Relaxed structures: amorphous SiO2/HfO2 with an oxide layer of 75% Ti and 25% U

Each slab has the added oxide between SiO2 below and HfO2 above. Learned potentials melted, quenched and relaxed it. DFT then relaxed only its middle, for up to 12 steps.

A slab (Hf24O114Si24Ti6U2), relaxed in r2SCAN:
170
Lattice="10.5 0 0 0 10.5 0 0 0 29" pbc="T T F"
O 9.19 0.723 5.074
O 6.332 1.3 5.053
O 3.861 0.31 5.217
O 1.359 10.039 5.3
O 3.289 8.157 5.48
O 3.444 5.372 5.633
Si 7.74 1.018 5.828
Si 10.483 0.13 5.945
Si 4.929 1.329 5.907
Si 2.856 9.693 5.863
O 4.402 2.863 5.987
Si 3.821 6.833 6.259
O 5.456 6.79 6.277
O 7.414 4.981 6.546
O 1.947 3.514 6.632
Si 3.469 4.04 6.582
O 8.003 7.577 6.643
O 7.447 10.14 6.609
O 0.426 1.409 6.815
O 7.867 2.301 6.814
O 9.841 3.925 6.78
O 9.927 9.384 6.819
Si 6.879 6.454 6.971
Si 0.567 2.962 7.207
Si 8.284 3.799 7.242
Si 8.409 9.022 7.247
O 5.157 0.792 7.441
O 3.045 9.826 7.493
O 3.082 6.84 7.738
O 3.98 4.497 8.088
O 5.314 8.679 8.261
Si 4.472 10.071 8.266
O 6.716 6.516 8.59
O 0.556 2.949 8.825
O 8.104 3.951 8.834
O 8.279 9.181 8.839
Si 3.431 5.802 8.906
Si 5.788 7.57 9.355
O 4.399 0.027 9.806
O 2.2 5.45 9.83
O 4.533 6.606 9.859
O 2.381 1.56 10.152
Si 0.955 2.319 10.284
Si 7.77 4.307 10.395
Si 8.22 8.713 10.367
O 9.344 7.59 10.57
O 6.661 8.172 10.583
O 6.451 5.126 10.839
Si 3.621 0.9 10.931
O 9.085 5.068 10.93
O 10.484 1.213 11.016
O 7.752 2.888 11.226
O 1.114 3.597 11.24
O 8.554 9.942 11.319
Si 1.765 5.065 11.363
O 4.545 2.097 11.558
Si 9.643 6.397 11.62
O 0.72 6.194 11.844
Si 9.709 0.276 12.114
Hf 5.079 6.011 12.061
O 4.098 7.83 12.084
O 3.212 10.371 12.111
O 3.104 5.147 12.26
Si 7.962 2.58 12.788
Si 4.005 9.18 12.9
Si 5.006 2.753 12.97
O 8.966 6.8 13.025
O 8.784 1.228 13.057
O 5.21 4.325 13.151
O 0.006 9.849 13.175
O 5.512 9.844 13.221
O 6.47 2.095 13.368
O 6.193 6.921 13.427
O 8.656 3.763 13.588
O 1.374 3.835 13.777
O 3.868 2.453 14.1
Ti 2.86 4.255 14.22
Ti 7.707 7.071 14.299
O 3.418 8.968 14.397
O 8.104 9.025 14.355
U 6.634 0.063 14.704
Ti 10.034 9.048 14.859
Si 8.958 4.462 15.025
O 10.334 5.37 15.031
O 3.267 6.104 14.971
O 7.731 5.514 15.207
O 7.748 1.088 15.601
Ti 3.245 7.671 15.647
O 1.345 7.938 15.612
O 5.079 0.721 15.847
O 9.285 7.536 15.937
Ti 4.224 2.412 16.083
O 2.678 3.582 16.118
O 5.613 8.556 16.144
O 9.093 3.469 16.248
O 9.781 10.041 16.191
O 5.531 3.492 16.31
Ti 0.267 6.548 16.297
O 0.496 5.217 17.705
O 3.521 7.612 17.687
O 7.41 10.267 17.848
O 3.857 2.322 17.979
O 7.433 5.015 18.041
U 5.697 9.05 18.027
O 3.811 10.145 18.046
O 3.988 4.906 18.111
O 0.415 7.749 18.054
O 7.478 7.817 18.098
Hf 9.241 9.168 18.124
O 7.423 2.497 18.172
O 0.456 2.627 18.16
Hf 9.117 3.692 18.208
Hf 2.188 3.793 18.162
O 0.58 10.265 18.163
Hf 5.781 3.857 18.354
Hf 2.123 9.083 18.545
Hf 3.887 6.313 19.522
Hf 7.505 6.377 19.546
Hf 3.903 1.116 19.607
Hf 7.452 1.125 19.563
Hf 0.455 1.21 19.585
Hf 0.391 6.372 19.579
O 2.101 5.234 19.705
O 9.255 5.212 19.704
O 5.696 10.451 19.675
O 9.159 10.49 19.66
O 5.493 7.824 19.816
O 5.709 5.331 19.858
O 2.257 2.533 19.965
O 5.609 2.51 20.001
O 9.181 2.479 20.022
O 2.204 7.754 20.041
O 9.207 7.785 19.987
O 2.217 10.49 20.002
O 0.428 1.385 21.674
O 3.925 1.386 21.676
O 7.427 1.385 21.675
O 0.429 6.636 21.679
O 3.926 6.635 21.68
O 7.424 6.637 21.679
O 0.426 3.907 21.867
O 3.926 3.907 21.872
O 7.427 3.907 21.87
O 0.426 9.156 21.87
O 3.929 9.159 21.869
O 7.425 9.157 21.873
Hf 2.175 2.789 22.16
Hf 5.676 2.79 22.16
Hf 9.176 2.789 22.16
Hf 2.177 8.039 22.163
Hf 5.675 8.038 22.166
Hf 9.176 8.039 22.164
Hf 0.427 0.124 23.256
Hf 3.928 0.124 23.257
Hf 7.427 0.122 23.258
Hf 0.427 5.372 23.258
Hf 3.925 5.373 23.261
Hf 7.426 5.373 23.259
O 2.175 1.413 23.632
O 5.677 1.407 23.627
O 9.176 1.409 23.628
O 2.176 6.663 23.635
O 5.673 6.658 23.635
O 9.176 6.66 23.633
O 2.174 4.222 23.686
O 5.677 4.218 23.689
O 9.177 4.22 23.687
O 2.178 9.473 23.686
O 5.675 9.467 23.694
O 9.177 9.469 23.69

A slab (Hf24O114Si24Ti6U2), relaxed in r2SCAN:
170
Lattice="10.5 0 0 0 10.5 0 0 0 29" pbc="T T F"
O 3.067 4.83 5.076
O 4.667 7.1 5.144
O 5.625 4.54 5.196
O 2.52 8.545 5.271
O 5.421 1.825 5.456
O 1.335 2.779 5.485
O 0.708 10.421 5.528
Si 4.436 5.567 5.59
O 0.04 7.7 5.605
O 4.965 9.688 5.588
O 9.241 5.176 5.716
Si 4.02 8.399 5.88
O 3.071 0.876 5.977
O 7.597 3.036 5.955
Si 1.106 8.886 5.988
Si 1.522 1.25 6.091
Si 5.995 3.208 6.06
Si 2.011 4.146 6.118
Si 4.64 0.647 6.222
Si 10.241 6.297 6.383
O 1.077 5.396 6.572
Si 8.636 4.002 6.685
O 4.352 5.691 7.21
O 9.753 3.099 7.426
O 2.792 3.655 7.471
O 3.855 8.33 7.51
O 1.115 1.322 7.636
O 5.402 3.393 7.585
O 1.316 8.785 7.615
O 5.012 0.699 7.806
O 7.817 4.798 7.842
O 9.558 6.74 7.803
Si 4.153 4.334 8.069
Si 10.461 2.067 8.444
Si 2.661 8.774 8.532
Si 8.626 5.834 8.771
O 2.914 10.231 9.161
Si 4.423 0.354 9.278
O 9.616 1.018 9.325
O 0.714 3.041 9.499
O 3.97 4.922 9.566
O 7.574 6.675 9.675
O 2.844 7.595 9.677
O 9.48 4.971 9.826
O 5.329 9.622 9.849
O 1.48 5.529 10.009
Si 2.968 6.066 10.236
O 4.41 1.565 10.348
Si 0.396 4.399 10.292
Si 9.877 0.732 10.892
O 10.186 9.671 11.199
O 6.465 3.153 11.268
Si 7.231 6.823 11.253
Si 5.675 9.421 11.406
O 6.84 8.352 11.575
O 8.585 1.282 11.703
O 0.604 1.478 11.7
O 5.959 5.95 11.722
O 3.391 5.995 11.811
O 6.263 0.321 11.947
O 0.403 4.075 11.869
U 5.366 2.139 12.216
O 8.501 6.465 12.162
O 4.345 9.118 12.299
Si 4.711 5.668 12.702
Si 0.585 2.744 12.751
Ti 0.287 9.497 12.921
O 1.975 10.082 13.138
O 0.42 7.765 13.181
Si 8.697 1.31 13.32
O 4.889 4.117 13.287
O 4.171 1.02 13.401
Si 3.553 9.962 13.458
Ti 9.5 6.694 13.643
O 9.77 2.479 13.716
O 1.875 2.789 13.691
O 9.295 10.373 13.821
O 7.279 1.77 13.969
O 4.694 6.406 14.141
O 9.966 5.082 14.167
O 8.707 7.76 14.882
O 3.732 9.25 14.875
O 7.329 3.984 15.105
Ti 5.31 4.506 15.365
Ti 2.123 3.065 15.513
O 6.237 8.555 15.51
Si 7.158 2.341 15.611
O 3.573 4.196 15.732
Ti 9.357 4.199 15.655
Hf 4.297 7.608 15.806
O 6.692 0.713 16.08
U 7.849 9.238 16.07
O 0.569 3.6 16.192
O 5.711 2.799 16.37
O 5.605 5.938 16.441
O 2.473 1.622 16.501
O 8.595 2.351 16.484
O 2.518 7.008 16.491
O 9.234 5.628 16.613
O 9.398 10.079 16.64
O 4.69 8.015 17.806
Hf 5.744 1.187 17.921
O 7.672 7.79 17.945
O 0.416 7.893 18.074
O 4.111 10.447 18.102
Ti 2.072 6.718 18.172
O 7.418 10.312 18.181
Hf 9.101 1.134 18.266
O 0.695 5.43 18.319
O 0.571 0.405 18.419
Hf 2.514 1.184 18.436
O 7.541 5.269 18.419
Hf 9.336 6.539 18.427
O 3.87 5.574 18.472
Hf 5.801 6.377 18.468
O 4.356 2.419 18.747
O 7.178 2.189 18.93
O 9.563 2.862 19.237
O 2.056 2.824 19.491
O 2.408 8.004 19.53
Hf 4.213 9.076 19.634
Hf 0.554 9.203 19.641
Hf 7.702 3.888 19.766
Hf 0.579 4.098 19.788
Hf 3.843 4.066 19.752
Hf 7.534 9.025 19.766
O 5.872 7.763 20.01
O 9.301 7.985 19.982
O 9.191 0.019 20.107
O 5.77 4.849 20.143
O 9.323 5.243 20.216
O 2.405 10.423 20.173
O 5.786 10.393 20.176
O 2.242 5.231 20.336
O 0.546 4.013 21.862
O 4.043 4.011 21.864
O 7.543 4.012 21.862
O 0.545 9.263 21.86
O 4.043 9.261 21.862
O 7.545 9.262 21.859
O 0.546 1.29 22.055
O 4.045 1.289 22.056
O 7.544 1.288 22.055
O 0.546 6.539 22.056
O 4.045 6.537 22.059
O 7.546 6.538 22.055
Hf 2.295 0.176 22.346
Hf 5.794 0.175 22.344
Hf 9.295 0.176 22.344
Hf 2.294 5.425 22.348
Hf 5.795 5.425 22.347
Hf 9.296 5.425 22.346
Hf 0.546 2.761 23.445
Hf 4.045 2.76 23.446
Hf 7.545 2.76 23.445
Hf 0.545 8.012 23.445
Hf 4.046 8.011 23.446
Hf 7.546 8.011 23.443
O 2.292 4.056 23.822
O 5.795 4.057 23.821
O 9.295 4.054 23.818
O 2.293 9.306 23.819
O 5.796 9.306 23.818
O 9.293 9.305 23.816
O 2.296 1.613 23.87
O 5.795 1.615 23.87
O 9.294 1.613 23.869
O 2.295 6.864 23.871
O 5.797 6.866 23.869
O 9.295 6.864 23.87

A slab (Hf24O114Si24Ti6U2), relaxed in r2SCAN:
170
Lattice="10.5 0 0 0 10.5 0 0 0 29" pbc="T T F"
O 4.816 9.271 5.122
O 5.303 1.534 5.248
O 2.946 6.941 5.345
O 7.318 10.379 5.333
O 1.127 8.597 5.436
O 5.71 4.229 5.549
Si 5.718 0.02 5.695
O 1.994 0.681 5.765
O 5.503 6.865 5.83
Si 4.252 7.87 5.837
O 0.053 6.23 5.912
O 7.854 5.862 6.047
Si 1.434 7.113 6.03
O 9.991 10.393 6.039
Si 5.011 2.874 6.13
O 3.381 3.003 6.096
O 0.699 2.908 6.205
Si 8.499 0.38 6.345
O 8.59 2.023 6.322
Si 6.28 5.552 6.336
Si 1.025 9.971 6.264
Si 2.096 2.129 6.521
Si 9.253 5.872 6.88
Si 9.8 2.844 7.052
O 5.594 0.103 7.318
O 3.852 8.416 7.304
O 9.397 4.352 7.418
O 1.685 7.072 7.65
O 5.571 2.79 7.674
O 1.512 9.627 7.794
O 8.112 10.235 7.788
O 6.005 5.307 7.937
O 2.183 1.842 8.126
O 9.069 6.907 8.143
Si 2.499 8.381 8.186
O 10.091 1.973 8.389
Si 6.66 10.375 8.5
Si 5.738 3.947 8.813
O 6.382 8.824 9.01
Si 1.007 1.917 9.214
O 4.166 4.041 9.323
Si 9.37 6.752 9.75
O 2.609 8.746 9.78
O 6.672 0.742 9.886
O 1.447 3.348 9.945
O 1.131 0.641 10.146
O 6.692 3.906 10.074
O 0.427 6.535 10.138
O 8.582 8.026 10.349
Si 3.033 3.623 10.364
Si 6.952 8.141 10.36
O 8.702 5.416 10.457
O 6.388 6.622 10.574
Si 1.838 9.82 10.799
Si 7.16 5.22 10.946
O 3.472 2.374 11.226
O 2.835 4.981 11.279
Si 6.621 0.28 11.492
O 0.605 9.129 11.561
O 6.555 9.155 11.553
U 1.055 5.545 11.934
O 2.918 10.39 11.869
O 5.304 0.869 12.169
Si 3.757 1.205 12.302
O 7.798 0.812 12.457
O 6.825 4.872 12.475
O 10.127 6.345 12.71
O 2.087 7.47 12.811
O 0.583 3.729 12.901
Ti 0.343 8.492 13.241
O 9.065 8.64 13.333
O 4.6 6.806 13.537
O 3.493 1.774 13.781
Ti 6.032 5.713 13.924
O 2.281 5.401 14.035
Si 3.07 6.861 13.959
O 8.991 2.707 14.087
Ti 7.91 1.285 14.249
Si 10.472 3.24 14.342
O 0.929 9.697 14.409
O 7.374 6.718 14.539
Ti 8.262 9.037 14.908
O 6.687 9.85 14.958
O 0.892 2.124 15.09
O 6.578 1.988 15.192
O 5.473 4.589 15.192
O 10.494 7.026 15.226
O 9.144 0.207 15.253
O 10.356 4.579 15.294
O 2.7 7.359 15.467
Hf 2.966 2.219 15.598
Ti 1.288 5.784 15.669
Hf 8.736 6.146 15.915
Ti 0.649 0.144 15.99
O 2.394 0.513 16.311
O 2.454 4.081 16.296
O 8.049 4.276 16.432
O 4.96 8.219 16.432
O 8.129 8.214 16.516
Hf 6.16 3.295 16.592
O 4.508 1.904 17.088
O 0.877 9.115 17.095
U 6.105 9.479 17.136
O 1.58 6.249 17.48
Hf 2.853 8.121 17.461
O 7.355 0.324 17.627
O 9.489 6.116 17.742
O 6.787 6.202 17.742
O 0.155 0.944 17.871
O 4.825 4.32 18.003
O 3.911 9.75 18.131
Hf 2.734 4.577 18.234
O 3.976 6.575 18.244
O 0.421 3.894 18.331
Hf 8.917 4.167 18.342
O 7.146 2.972 18.372
Si 5.381 5.786 18.455
Hf 3.845 1.056 19.024
O 2.611 2.703 19.022
O 6.535 8.637 18.958
Hf 0.318 9.621 19.019
O 1.699 8.12 19.229
Hf 0.43 6.499 19.306
Hf 0.609 2.136 19.431
O 9.517 8.083 19.444
Hf 7.621 1.363 19.462
Hf 7.688 7.11 19.462
O 9.183 2.718 19.742
O 1.929 0.348 19.802
O 5.673 0.737 19.782
O 9.247 0.185 19.915
O 1.999 5.37 19.927
O 9.06 5.48 19.953
O 5.946 5.79 19.951
O 0.441 1.548 21.543
O 7.436 1.55 21.538
O 3.94 1.553 21.537
O 0.437 6.799 21.547
O 3.942 6.803 21.545
O 7.438 6.799 21.547
O 0.441 4.272 21.738
O 3.935 4.276 21.739
O 7.436 4.275 21.739
O 0.438 9.523 21.734
O 3.936 9.527 21.742
O 7.439 9.522 21.737
Hf 2.187 0.139 22.024
Hf 5.689 0.137 22.025
Hf 9.187 0.138 22.024
Hf 2.188 5.387 22.032
Hf 5.687 5.389 22.032
Hf 9.19 5.389 22.029
Hf 0.438 2.803 23.125
Hf 3.937 2.8 23.124
Hf 7.436 2.802 23.122
Hf 0.438 8.055 23.126
Hf 3.937 8.053 23.129
Hf 7.439 8.051 23.129
O 2.195 1.507 23.497
O 5.689 1.507 23.496
O 9.181 1.51 23.494
O 9.189 3.949 23.549
O 2.194 6.76 23.501
O 5.688 6.756 23.506
O 9.19 6.759 23.503
O 2.186 3.947 23.557
O 5.684 3.947 23.553
O 2.183 9.2 23.551
O 5.689 9.197 23.55
O 9.189 9.2 23.55

A slab (Hf24O114Si24Ti6U2), relaxed in r2SCAN:
170
Lattice="10.5 0 0 0 10.5 0 0 0 29" pbc="T T F"
O 3.835 1.949 5.138
O 5.42 7.312 5.137
O 4.566 9.791 5.221
O 7.179 9.641 5.299
O 4.214 4.76 5.385
O 2.009 0.063 5.572
O 0.617 8.298 5.629
O 9.753 10.49 5.63
O 2.869 7.014 5.676
Si 5.799 8.831 5.703
Si 3.579 0.453 5.781
O 0.619 5.64 5.764
Si 4.319 6.324 5.88
O 7.817 1.751 5.988
Si 3.627 3.347 5.984
Si 8.202 0.136 6.111
Si 0.658 9.84 6.126
O 2.006 3.444 6.162
Si 1.352 7.005 6.225
O 9.778 3.491 6.272
Si 0.667 4.243 6.595
Si 8.435 2.931 6.972
O 5.976 8.555 7.296
O 3.978 0.544 7.359
O 4.425 3.103 7.38
O 7.401 4.099 7.495
O 4.625 6.351 7.483
O 0.725 9.852 7.735
O 8.092 10.269 7.705
O 1.272 7.04 7.858
Si 4.677 1.736 8.218
O 0.771 4.534 8.193
O 8.822 2.155 8.339
Si 5.634 7.336 8.309
O 6.238 1.427 8.542
Si 7.788 0.97 8.753
O 6.863 6.361 8.759
Si 6.984 4.767 8.933
Si 1.566 5.769 8.884
O 3.119 5.404 9.194
Si 1.151 9.804 9.325
O 2.438 8.801 9.385
O 3.762 1.853 9.517
O 5.559 4.188 9.474
O 4.924 7.939 9.608
O 1.619 0.682 10.051
O 8.142 4.637 10.07
Si 4.207 4.734 10.221
O 10.415 9.127 10.16
O 7.919 0.619 10.318
O 0.922 5.741 10.376
Si 3.679 8.606 10.376
Si 2.52 2.037 10.55
O 1.109 2.962 10.686
O 4.218 10.039 10.875
O 3.399 3.61 11.059
O 9.057 6.988 11.092
Si 0.824 4.419 11.315
O 4.805 5.849 11.25
Si 8.529 5.494 11.407
Si 9.877 8.351 11.501
O 3.183 7.83 11.713
O 9.825 4.61 12.028
Ti 7.632 0.234 12.053
O 3.179 1.54 12.161
O 8.718 9.284 12.238
Si 4.262 0.229 12.321
O 7.312 5.478 12.462
O 0.646 8.042 12.46
O 5.835 0.452 12.59
O 1.717 4.546 12.677
Ti 5.51 5.751 12.894
O 8.309 1.461 13.149
O 4.71 4.162 13.145
Ti 3.231 3.229 13.358
O 3.538 9.859 13.475
U 2.483 8.078 13.674
O 4.465 6.937 13.88
O 9.411 6.47 14.222
U 0.277 4.956 14.396
O 1.776 6.404 14.563
O 1.743 3.423 14.793
O 6.861 7.177 14.827
O 1.165 9.094 14.785
Ti 8.193 2.021 14.871
O 4.036 2.525 14.858
O 9.681 3.094 14.905
O 6.563 2.645 15.425
Si 8.307 6.769 15.417
O 5.158 4.899 15.533
Si 5.117 3.304 15.846
O 8.681 0.675 15.967
Hf 5.21 6.808 15.959
O 0.852 1.035 16.145
O 3.636 8.085 16.106
Hf 10.403 9.766 16.15
O 8.168 5.344 16.207
O 8.947 8.086 16.215
Ti 0.779 2.758 16.342
O 0.296 4.891 16.294
O 4.654 3.279 17.429
O 6.55 7.066 17.608
O 1.337 9.241 17.584
O 9.789 2.761 17.651
O 1.9 3.2 17.802
O 4.184 6.146 17.826
O 7.247 2.84 18.018
Hf 8.519 4.519 18.035
Hf 2.849 7.909 17.967
O 9.516 9.897 18.001
O 6.984 9.967 18.017
O 1.755 6.194 18.095
Hf 8.311 1.105 18.246
O 9.191 6.424 18.29
Hf 8.257 8.226 18.309
Ti 3.051 4.648 18.446
O 4.457 8.379 19.134
O 4.607 1.144 19.231
Hf 5.637 2.831 19.288
Hf 5.654 6.432 19.35
Hf 0.6 2.758 19.453
Hf 0.288 6.402 19.519
Hf 0.534 9.883 19.471
Hf 5.628 10.011 19.49
O 9.901 4.475 19.58
O 7.047 4.886 19.559
O 9.757 1.178 19.654
O 4.461 4.543 19.676
O 9.768 8.229 19.79
O 1.751 1.071 19.899
O 7.067 1.164 19.934
O 1.907 4.532 19.942
O 1.817 8.15 19.891
O 6.97 8.064 19.934
O 0.656 9.884 21.55
O 5.906 9.878 21.547
O 0.659 2.875 21.555
O 5.905 2.891 21.554
O 0.663 6.378 21.557
O 5.908 6.38 21.555
O 8.433 2.884 21.749
O 8.438 6.378 21.744
O 3.183 9.883 21.742
O 3.183 2.885 21.754
O 3.186 6.382 21.75
O 8.43 9.88 21.753
Hf 2.068 1.132 22.036
Hf 7.321 1.133 22.036
Hf 2.07 4.633 22.041
Hf 7.317 4.633 22.039
Hf 2.071 8.133 22.034
Hf 7.319 8.127 22.035
Hf 4.654 2.884 23.14
Hf 9.904 2.88 23.138
Hf 4.656 6.383 23.14
Hf 9.903 6.378 23.137
Hf 4.654 9.882 23.13
Hf 9.906 9.879 23.135
O 0.697 1.127 23.509
O 5.947 1.134 23.503
O 0.697 4.628 23.511
O 5.948 4.635 23.514
O 0.698 8.135 23.504
O 5.948 8.133 23.507
O 3.507 1.131 23.561
O 8.758 1.133 23.563
O 3.507 4.636 23.571
O 8.756 4.633 23.566
O 3.507 8.136 23.561
O 8.757 8.125 23.563

A slab (Hf24O114Si24Ti6U2), relaxed in r2SCAN:
170
Lattice="10.5 0 0 0 10.5 0 0 0 29" pbc="T T F"
O 3.696 0.195 5.072
O 1.957 2.213 5.11
O 0.95 10.071 5.159
O 6.264 9.827 5.272
O 7.103 7.134 5.446
Si 2.177 0.62 5.532
O 6.562 4.452 5.54
O 9.173 5.46 5.536
O 8.821 9.131 5.455
O 1.336 4.87 5.626
O 0.394 7.495 5.787
Si 5.102 0.3 5.929
O 3.919 3.954 5.885
Si 7.304 8.705 5.9
Si 10.387 9.056 5.943
O 5.554 1.892 6.048
Si 2.313 3.588 5.976
Si 7.601 5.665 5.983
Si 0.138 5.901 6.137
Si 5.445 3.518 6.343
O 2.238 0.575 7.141
O 4.855 10.169 7.413
O 2.057 3.175 7.524
O 6.982 8.707 7.514
O 10.259 9.547 7.486
O 7.612 5.646 7.605
O 0.058 5.784 7.751
O 5.776 3.847 7.932
Si 1.889 1.726 8.208
O 4.657 7.613 8.318
Si 5.565 8.991 8.278
O 8.662 0.772 8.502
O 0.335 1.472 8.604
Si 6.919 4.729 8.736
Si 10.296 10.442 8.814
O 2.101 6.774 8.964
O 8.069 3.571 9.054
Si 0.682 6.011 9.209
O 3.049 1.819 9.345
Si 8.106 1.974 9.361
Si 3.533 7.301 9.518
O 1.321 9.997 9.512
O 6.563 1.631 9.777
O 5.786 9.556 9.795
O 9.476 9.52 9.998
O 0.966 4.64 10.111
O 6.413 5.4 10.073
O 10.08 6.856 10.056
O 3.272 8.604 10.45
Si 5.925 0.44 10.629
O 4.035 6.182 10.56
O 8.96 1.884 10.816
Si 3.616 2.301 10.751
O 4.484 3.659 10.87
Si 9.885 8.248 10.869
Si 1.931 9.412 10.853
Si 5.138 5.128 11.037
O 4.567 1.077 11.248
O 2.185 2.65 11.597
Si 1.18 3.985 11.56
O 0.821 8.483 11.622
O 6.946 0.086 11.897
O 2.297 0.025 11.985
O 8.726 8.145 12.038
O 10.366 3.519 12.458
O 5.706 5.407 12.511
O 7.348 3.029 12.679
O 1.777 4.976 12.715
U 8.72 1.927 12.779
Ti 7.441 9.085 12.858
O 10.299 0.729 13.064
O 6.113 7.963 13.275
Ti 1.936 1.076 13.369
O 3.552 1.717 13.819
Si 5.826 6.412 13.768
Ti 0.84 4.314 14.163
O 8.247 10.085 14.219
O 4.313 6.4 14.36
Ti 10.219 9.866 14.588
O 1.62 10.252 14.648
O 0.989 2.535 14.686
O 10.316 8.101 14.721
O 10.018 5.402 14.801
O 7.003 6.035 14.792
O 6.016 1.364 14.933
Si 4.426 1.677 15.199
O 8.531 2.268 15.267
O 2.01 5.173 15.398
Si 3.334 6.146 15.593
Ti 0.492 6.728 15.687
O 2.351 7.488 15.675
O 3.852 0.425 16.018
O 4.266 3.058 16
O 9.892 0.197 16.132
Ti 2.951 9.355 16.188
U 7.58 0.968 16.278
Hf 0.387 2.003 16.624
Hf 7.908 5.752 16.555
O 4.266 5.692 16.841
O 6.811 4.248 17.044
O 4.365 8.563 16.99
O 6.966 9.994 17.041
O 9.935 6.801 17.114
O 10.285 3.795 17.162
O 6.849 7.036 17.511
O 1.872 9.395 17.548
O 1.982 1.731 17.591
Hf 4.99 3.741 17.7
O 6.058 1.891 17.896
Hf 4.984 7.191 18.221
O 9.558 1.654 18.302
O 2.846 6.908 18.625
O 8.605 5.387 18.7
O 9.602 9.049 18.726
O 3.079 3.909 18.764
Hf 9.802 3.694 19.084
O 5.377 5.307 19.23
Hf 9.759 7.167 19.233
O 3.953 0.114 19.321
Hf 2.585 9.004 19.375
Hf 2.608 1.78 19.454
O 0.502 5.362 19.491
Hf 5.83 0.886 19.603
Hf 9.673 0.187 19.7
O 1.309 0.114 19.837
Hf 2.412 5.446 19.776
O 7.68 0.235 19.853
O 4.504 8.114 20.021
O 4.605 2.49 20.087
O 0.913 2.811 20.111
O 7.973 3.449 20.132
Hf 7.109 5.375 20.089
O 7.943 7.307 20.157
O 1.01 7.888 20.153
O 2.725 1.341 21.703
O 6.23 1.341 21.704
O 9.729 1.34 21.705
O 2.733 6.592 21.704
O 6.235 6.591 21.7
O 9.73 6.59 21.702
O 2.734 3.868 21.904
O 6.236 3.869 21.901
O 9.733 3.869 21.902
O 2.733 9.12 21.898
O 6.231 9.119 21.895
O 9.733 9.118 21.898
Hf 0.982 2.757 22.189
Hf 4.485 2.758 22.188
Hf 7.983 2.756 22.19
Hf 0.983 8.008 22.185
Hf 4.482 8.007 22.183
Hf 7.982 8.007 22.183
Hf 2.731 0.094 23.288
Hf 6.231 0.091 23.287
Hf 9.731 0.093 23.288
Hf 2.734 5.343 23.29
Hf 6.236 5.346 23.288
Hf 9.733 5.343 23.29
O 0.98 1.388 23.662
O 4.479 1.389 23.66
O 7.981 1.389 23.665
O 0.982 4.196 23.718
O 4.486 4.199 23.714
O 7.984 4.2 23.715
O 0.984 6.638 23.658
O 4.485 6.639 23.657
O 7.983 6.642 23.661
O 0.982 9.447 23.71
O 4.482 9.447 23.711
O 7.98 9.448 23.707
